Relaxed structures: In0.5Ga0.5As/In0.25Al0.75As0.8125Sb0.1875 on InAs0.156P0.844(001)

Each layer is strained to the substrate's lattice, and an alloy is one quasirandom cell.

Bulk In0.5Ga0.5As, strained in its (001) plane (16 As, 8 Ga and 8 In atoms), relaxed in r2SCAN+rVV10:
32
Lattice="8.3665 0 0 0 8.3665 0 0 0 11.6349" pbc="T T T"
Ga 4.214 4.215 0.674
Ga 8.332 4.219 0.657
Ga 4.218 8.332 0.688
In 8.331 8.332 0.677
As 2.088 4.185 1.957
As 2.199 0.005 2.069
As 6.274 4.285 2.069
As 6.166 8.261 2.183
In 2.134 2.134 3.585
In 6.239 2.127 3.59
In 2.127 6.239 3.578
Ga 6.234 6.234 3.578
As 8.257 6.274 4.969
As 0.005 2.088 5.091
As 4.29 6.166 5.091
As 4.186 2.199 5.211
Ga 4.221 4.221 6.602
In 8.33 4.222 6.59
In 4.222 8.33 6.602
In 8.326 8.325 6.597
As 2.196 4.291 7.997
As 6.171 4.187 8.11
As 2.089 8.257 8.111
As 6.274 0.004 8.226
In 2.126 2.126 9.503
Ga 6.237 2.13 9.521
Ga 2.131 6.237 9.493
Ga 6.243 6.243 9.509
As 0.004 6.171 10.8
As 8.262 2.196 10.907
As 4.186 6.273 10.91
As 4.286 2.09 11.014

Bulk In0.25Al0.75As0.8125Sb0.1875, strained in its (001) plane (12 Al, 13 As, 4 In and 3 Sb atoms), relaxed in r2SCAN+rVV10:
32
Lattice="8.3665 0 0 0 8.3665 0 0 0 11.5855" pbc="T T T"
In 0.064 4.196 0.617
Al 4.106 4.213 0.594
Al 4.17 8.331 0.703
In 8.362 8.352 0.731
As 2.21 4.304 2.122
As 2.201 8.246 2.145
Sb 6.162 4.187 2.207
As 6.151 8.333 2.226
In 2.226 2.088 3.533
Al 6.116 1.985 3.649
Al 2.148 6.282 3.619
Al 6.233 6.348 3.725
As 0.041 6.227 4.98
Sb 8.311 2.151 5.063
As 4.153 6.306 5.117
As 4.233 2.057 5.212
Al 4.106 4.203 6.472
Al 0.106 4.31 6.534
In 0.011 8.269 6.646
Al 4.173 8.344 6.572
As 2.13 4.204 7.979
Sb 6.262 4.21 7.987
As 6.149 8.349 8.066
As 2.22 8.356 8.057
Al 2.134 2.085 9.375
Al 2.151 6.287 9.389
Al 6.227 2.012 9.472
Al 6.218 6.361 9.486
As 0.026 2.051 10.69
As 0.02 6.316 10.665
As 4.146 2.069 10.881
As 4.162 6.298 10.854

A superlattice of the two layers (17 Al, 43 As, 12 Ga, 19 In and 5 Sb atoms), relaxed in r2SCAN:
96
Lattice="8.3665 0 0 0 8.3665 0 0 0 34.8346" pbc="T T T"
Ga 4.225 4.233 0.628
Ga 8.337 4.324 0.646
Ga 4.205 8.317 0.686
In 0.008 8.244 0.766
As 2.104 4.219 1.934
As 6.272 4.313 2.051
As 2.236 8.349 2.124
As 6.158 8.244 2.185
In 6.248 2.134 3.556
In 2.136 2.157 3.562
In 2.155 6.222 3.615
Ga 6.218 6.234 3.589
As 8.258 6.269 4.957
As 0.007 2.089 5.065
As 4.303 6.163 5.123
As 4.194 2.208 5.184
Ga 4.226 4.209 6.601
In 8.329 4.216 6.571
In 4.222 8.346 6.596
In 8.324 8.325 6.575
As 2.191 4.283 7.978
As 6.178 4.178 8.092
As 2.083 8.257 8.096
As 6.28 0.006 8.212
In 2.118 2.124 9.484
Ga 6.242 2.134 9.504
Ga 2.126 6.229 9.471
Ga 6.246 6.233 9.484
As 0 6.154 10.785
As 8.259 2.208 10.89
As 4.187 6.263 10.875
As 4.285 2.096 10.98
Ga 4.207 4.212 12.286
Ga 8.33 4.214 12.301
Ga 4.225 8.331 12.265
In 8.316 8.333 12.259
As 2.193 0.007 13.608
As 2.099 4.178 13.597
As 6.25 4.281 13.701
As 6.163 8.27 13.766
In 2.152 2.08 15.177
In 6.21 2.11 15.211
In 2.128 6.286 15.152
Ga 6.218 6.259 15.173
As 8.259 6.293 16.531
As 0.011 2.069 16.659
As 4.271 6.282 16.692
As 4.164 2.072 16.867
In 0.042 4.223 18.116
Al 4.123 4.238 18.07
Al 4.212 8.297 18.158
In 8.305 8.322 18.188
As 2.194 8.211 19.547
As 2.213 4.329 19.575
Sb 6.15 4.192 19.707
As 6.14 8.321 19.726
In 2.225 2.07 20.934
Al 6.108 1.982 21.121
Al 2.147 6.29 21.076
Al 6.229 6.346 21.215
As 0.046 6.23 22.438
Sb 8.323 2.151 22.494
As 4.142 6.31 22.579
As 4.209 2.053 22.652
Al 4.097 4.199 23.912
Al 0.11 4.306 23.972
Al 4.166 8.348 24.018
In 0.015 8.278 24.086
As 2.127 4.202 25.414
Sb 6.26 4.207 25.415
As 2.218 8.357 25.496
As 6.148 8.351 25.497
Al 2.132 2.087 26.799
Al 2.147 6.285 26.814
Al 6.225 2.01 26.897
Al 6.217 6.362 26.912
As 0.028 2.052 28.103
As 0.022 6.317 28.087
As 4.141 2.069 28.294
As 4.154 6.301 28.272
In 0.067 4.192 29.613
Al 4.103 4.211 29.584
Al 4.156 8.338 29.7
In 0.016 8.358 29.729
As 2.213 4.294 31.112
Sb 6.159 4.186 31.183
As 2.205 8.267 31.175
As 6.153 8.338 31.183
Al 6.125 1.978 32.605
In 2.24 2.114 32.581
Al 2.152 6.263 32.601
Al 6.24 6.36 32.668
As 0.025 6.229 33.922
Sb 8.281 2.149 34.057
As 4.183 6.297 34.057
As 4.29 2.068 34.205
